Relaxed structures from a DFT study of the gas-phase reaction CH3C(O)OH + cyclo[CH2SiH2CH2SiH2] → CH3SiH2CH2SiH2OC(CH3)O; second reactant: a molecular model of a carbosilane ring of two Si, surface modeled: a low-k organosilicate

They can include metastable forms and fragments. Learned potentials proposed many of the starting structures.

A free molecule (4 C, 12 H, 2 O and 2 Si atoms, singlet), relaxed in ωB97X-D3(BJ):
20
pbc="F F F"
C 1.699 -1.773 0.772
H 1.036 -2.091 -0.048
H 1.499 -2.419 1.642
H 2.74 -1.944 0.454
Si 1.415 0.026 1.196
H 2.398 0.464 2.226
H 1.632 0.865 -0.015
C -0.326 0.294 1.833
H -0.426 -0.213 2.808
H -0.497 1.371 1.983
Si -1.608 -0.387 0.686
H -2.958 0.193 0.869
H -1.685 -1.863 0.81
O -1.13 -0.196 -0.937
C -0.99 1.069 -1.381
C -0.487 1.144 -2.797
H -1.139 0.553 -3.456
H -0.45 2.188 -3.128
H 0.519 0.7 -2.841
O -1.242 2.019 -0.675
